Relaxed structures from a DFT study of AlHF adsorbed on Al/Rh-terminated RhAl(110)

They can include metastable forms and reference structures, such as a clean host or a free molecule. Learned potentials proposed many of the starting structures, and made any amorphous part.

A slab (Al33FHRh32), relaxed in rev-vdW-DF2 with the first 32 atoms held:
67
Lattice="10.3569 0 0 -3.4523 9.7646 0 0 0 22.5" pbc="T T F"
Rh 0.863 1.221 6
Al 3.452 1.221 6
Rh 6.042 1.221 6
Al 8.631 1.221 6
Al 0 3.662 6
Rh 2.589 3.662 6
Al 5.178 3.662 6
Rh 7.768 3.662 6
Rh -0.863 6.103 6
Al 1.726 6.103 6
Rh 4.315 6.103 6
Al 6.905 6.103 6
Al -1.726 8.544 6
Rh 0.863 8.544 6
Al 3.452 8.544 6
Rh 6.042 8.544 6
Al 0 0 8.114
Rh 2.589 0 8.114
Al 5.178 0 8.114
Rh 7.768 0 8.114
Rh -0.863 2.441 8.114
Al 1.726 2.441 8.114
Rh 4.315 2.441 8.114
Al 6.905 2.441 8.114
Al -1.726 4.882 8.114
Rh 0.863 4.882 8.114
Al 3.452 4.882 8.114
Rh 6.042 4.882 8.114
Rh -2.589 7.324 8.114
Al 0 7.324 8.114
Rh 2.589 7.324 8.114
Al 5.179 7.324 8.114
Rh 0.862 1.229 10.204
Al 3.453 1.22 10.245
Rh 6.051 1.216 10.182
Al 8.63 1.216 10.244
Rh 2.581 3.66 10.204
Al 5.179 3.666 10.233
Rh 7.769 3.658 10.18
Rh -0.859 6.103 10.18
Al 1.73 6.105 10.244
Rh 4.308 6.108 10.187
Al 6.901 6.106 10.241
Al -1.73 8.542 10.233
Rh 0.871 8.537 10.181
Rh 6.035 8.549 10.187
Al 0.004 3.659 10.264
Al 3.452 8.544 10.253
Rh 4.35 2.443 12.228
Rh 6.028 4.887 12.239
Rh 7.759 7.335 12.239
Rh -0.853 9.731 12.228
Rh 7.774 0.014 12.259
Rh -0.855 2.47 12.298
Rh 0.838 4.865 12.298
Rh 2.578 7.313 12.259
Al 8.598 4.905 12.396
Al 5.176 7.325 12.43
Al 1.728 9.763 12.409
Al 0.001 0.026 12.456
Al 6.937 2.461 12.468
Al 3.428 4.873 12.456
Al -0.008 7.287 12.469
Al 1.812 2.38 12.625
Al 0.099 3.594 14.379
F 1.588 2.54 14.524
H -0.405 3.946 15.842

A slab (Al33FHRh32), relaxed in rev-vdW-DF2 with the first 32 atoms held:
67
Lattice="10.3569 0 0 -3.4523 9.7646 0 0 0 22.5" pbc="T T F"
Rh 0.863 1.221 6
Al 3.452 1.221 6
Rh 6.042 1.221 6
Al 8.631 1.221 6
Al 0 3.662 6
Rh 2.589 3.662 6
Al 5.178 3.662 6
Rh 7.768 3.662 6
Rh -0.863 6.103 6
Al 1.726 6.103 6
Rh 4.315 6.103 6
Al 6.905 6.103 6
Al -1.726 8.544 6
Rh 0.863 8.544 6
Al 3.452 8.544 6
Rh 6.042 8.544 6
Al 0 0 8.114
Rh 2.589 0 8.114
Al 5.178 0 8.114
Rh 7.768 0 8.114
Rh -0.863 2.441 8.114
Al 1.726 2.441 8.114
Rh 4.315 2.441 8.114
Al 6.905 2.441 8.114
Al -1.726 4.882 8.114
Rh 0.863 4.882 8.114
Al 3.452 4.882 8.114
Rh 6.042 4.882 8.114
Rh -2.589 7.324 8.114
Al 0 7.324 8.114
Rh 2.589 7.324 8.114
Al 5.179 7.324 8.114
Rh 0.899 1.194 10.213
Rh 6.032 1.233 10.191
Al 8.632 1.22 10.241
Al -0.005 3.664 10.241
Rh 2.605 3.657 10.191
Al 5.187 3.674 10.248
Rh 7.763 3.665 10.186
Rh -0.87 6.109 10.182
Al 1.726 6.103 10.241
Rh 4.32 6.099 10.186
Al 3.456 8.54 10.241
Rh 6.049 8.539 10.182
Rh 0.827 8.569 10.213
Al 3.458 1.228 10.258
Al 6.901 6.097 10.259
Al -1.74 8.525 10.25
Rh 9.475 2.438 12.24
Rh 0.852 4.901 12.241
Rh 2.593 7.305 12.24
Rh 4.336 9.76 12.241
Rh 4.293 2.408 12.328
Rh 6.027 4.861 12.269
Rh 7.766 7.321 12.263
Al 10.336 0.009 12.44
Al 1.668 2.503 12.367
Al 8.627 4.87 12.438
Al 0.015 7.307 12.44
Al 5.168 7.316 12.438
Rh -0.885 9.734 12.438
Al 1.804 9.73 12.367
Al 6.893 2.427 12.483
Al 3.443 4.867 12.483
H -1.125 9.385 14.026
Al 3.509 1.298 14.286
F 3.504 1.284 15.943

A slab (Al33FHRh32), relaxed in rev-vdW-DF2 with the first 32 atoms held:
67
Lattice="10.3569 0 0 -3.4523 9.7646 0 0 0 22.5" pbc="T T F"
Rh 0.863 1.221 6
Al 3.452 1.221 6
Rh 6.042 1.221 6
Al 8.631 1.221 6
Al 0 3.662 6
Rh 2.589 3.662 6
Al 5.178 3.662 6
Rh 7.768 3.662 6
Rh -0.863 6.103 6
Al 1.726 6.103 6
Rh 4.315 6.103 6
Al 6.905 6.103 6
Al -1.726 8.544 6
Rh 0.863 8.544 6
Al 3.452 8.544 6
Rh 6.042 8.544 6
Al 0 0 8.114
Rh 2.589 0 8.114
Al 5.178 0 8.114
Rh 7.768 0 8.114
Rh -0.863 2.441 8.114
Al 1.726 2.441 8.114
Rh 4.315 2.441 8.114
Al 6.905 2.441 8.114
Al -1.726 4.882 8.114
Rh 0.863 4.882 8.114
Al 3.452 4.882 8.114
Rh 6.042 4.882 8.114
Rh -2.589 7.324 8.114
Al 0 7.324 8.114
Rh 2.589 7.324 8.114
Al 5.179 7.324 8.114
Rh 0.852 1.217 10.211
Al 3.452 1.224 10.237
Rh 6.039 1.219 10.181
Al 0.006 3.667 10.237
Rh 2.583 3.663 10.187
Al 5.174 3.665 10.244
Rh 7.768 3.665 10.181
Rh -0.853 6.094 10.181
Rh 4.312 6.108 10.187
Al 6.901 6.102 10.237
Al -1.719 8.539 10.24
Rh 0.875 8.537 10.181
Al 3.449 8.537 10.237
Rh 6.042 8.555 10.211
Al 8.626 1.224 10.256
Al 1.73 6.1 10.253
Rh 4.301 2.447 12.245
Rh 6.031 4.894 12.245
Rh -2.563 7.281 12.229
Rh -0.815 9.754 12.229
Rh 7.76 0.03 12.283
Rh 9.463 2.438 12.283
Rh 0.854 4.867 12.258
Rh 2.6 7.337 12.258
Al 6.872 2.464 12.417
Al 3.449 4.885 12.43
Al 0.017 7.311 12.405
Al 5.207 0.02 12.473
Al 1.701 2.426 12.457
Al 8.621 4.849 12.473
Al 5.185 7.353 12.457
Al -3.356 9.697 12.535
H 10.349 0.006 14.3
Al 8.887 1.039 14.283
F 8.485 1.324 15.869

A slab (Al33FHRh32), relaxed in rev-vdW-DF2 with the first 32 atoms held:
67
Lattice="10.3569 0 0 -3.4523 9.7646 0 0 0 22.5" pbc="T T F"
Rh 0.863 1.221 6
Al 3.452 1.221 6
Rh 6.042 1.221 6
Al 8.631 1.221 6
Al 0 3.662 6
Rh 2.589 3.662 6
Al 5.178 3.662 6
Rh 7.768 3.662 6
Rh -0.863 6.103 6
Al 1.726 6.103 6
Rh 4.315 6.103 6
Al 6.905 6.103 6
Al -1.726 8.544 6
Rh 0.863 8.544 6
Al 3.452 8.544 6
Rh 6.042 8.544 6
Al 0 0 8.114
Rh 2.589 0 8.114
Al 5.178 0 8.114
Rh 7.768 0 8.114
Rh -0.863 2.441 8.114
Al 1.726 2.441 8.114
Rh 4.315 2.441 8.114
Al 6.905 2.441 8.114
Al -1.726 4.882 8.114
Rh 0.863 4.882 8.114
Al 3.452 4.882 8.114
Rh 6.042 4.882 8.114
Rh -2.589 7.324 8.114
Al 0 7.324 8.114
Rh 2.589 7.324 8.114
Al 5.179 7.324 8.114
Rh 0.856 1.226 10.182
Al 3.452 1.221 10.241
Rh 6.046 1.217 10.186
Rh 2.552 3.687 10.214
Al 5.182 3.658 10.241
Rh 7.776 3.657 10.182
Rh -0.828 6.077 10.213
Rh 4.306 6.116 10.191
Al 6.905 6.103 10.241
Al -1.731 8.546 10.241
Rh 0.878 8.539 10.191
Rh 6.037 8.547 10.186
Al 3.461 8.556 10.247
Al 8.627 1.215 10.259
Al -0.014 3.643 10.25
Al 1.731 6.11 10.258
Rh 2.578 0.018 12.241
Rh 4.32 2.422 12.24
Rh 6.063 4.878 12.241
Rh 7.75 7.32 12.24
Rh 9.492 2.438 12.263
Rh 2.566 7.291 12.327
Rh 4.301 9.743 12.269
Al 1.742 2.424 12.44
Al 6.895 2.433 12.438
Rh 0.843 4.85 12.438
Al 3.531 4.848 12.368
Al 8.61 4.892 12.441
Al -0.058 7.385 12.366
Al 6.901 9.753 12.438
Al 5.167 7.309 12.484
Al 1.717 9.749 12.483
H 0.578 4.518 14.025
Al 1.781 6.181 14.286
F 1.77 6.168 15.942

A slab (Al33FHRh32), relaxed in rev-vdW-DF2 with the first 32 atoms held:
67
Lattice="10.3569 0 0 -3.4523 9.7646 0 0 0 22.5" pbc="T T F"
Rh 0.863 1.221 6
Al 3.452 1.221 6
Rh 6.042 1.221 6
Al 8.631 1.221 6
Al 0 3.662 6
Rh 2.589 3.662 6
Al 5.178 3.662 6
Rh 7.768 3.662 6
Rh -0.863 6.103 6
Al 1.726 6.103 6
Rh 4.315 6.103 6
Al 6.905 6.103 6
Al -1.726 8.544 6
Rh 0.863 8.544 6
Al 3.452 8.544 6
Rh 6.042 8.544 6
Al 0 0 8.114
Rh 2.589 0 8.114
Al 5.178 0 8.114
Rh 7.768 0 8.114
Rh -0.863 2.441 8.114
Al 1.726 2.441 8.114
Rh 4.315 2.441 8.114
Al 6.905 2.441 8.114
Al -1.726 4.882 8.114
Rh 0.863 4.882 8.114
Al 3.452 4.882 8.114
Rh 6.042 4.882 8.114
Rh -2.589 7.324 8.114
Al 0 7.324 8.114
Rh 2.589 7.324 8.114
Al 5.179 7.324 8.114
Rh 0.848 1.226 10.191
Al 3.457 1.218 10.24
Rh 6.047 1.218 10.186
Al 8.622 1.208 10.247
Rh 7.777 3.649 10.191
Rh 2.554 3.688 10.213
Al 5.178 3.662 10.24
Rh -0.827 6.077 10.214
Rh 4.308 6.107 10.182
Al 6.901 6.107 10.24
Al -1.726 8.543 10.24
Rh 0.87 8.538 10.182
Rh 6.037 8.548 10.185
Al -0.005 3.655 10.259
Al 1.74 6.122 10.251
Al 3.456 8.549 10.259
Rh 4.333 2.444 12.239
Rh 6.021 4.887 12.24
Rh -2.593 7.342 12.24
Rh -0.853 9.747 12.24
Rh 7.782 0.022 12.268
Rh -0.84 2.475 12.327
Rh 2.591 7.326 12.264
Al 5.181 0.012 12.437
Al 1.784 2.378 12.366
Rh 0.884 4.912 12.438
Al 3.473 4.873 12.439
Al 8.552 4.917 12.367
Al -0.015 7.34 12.44
Al 5.188 7.331 12.437
Al 0.009 0.015 12.483
Al 6.916 2.456 12.484
H 1.136 5.24 14.029
Al -0.059 3.583 14.289
F -0.049 3.589 15.945
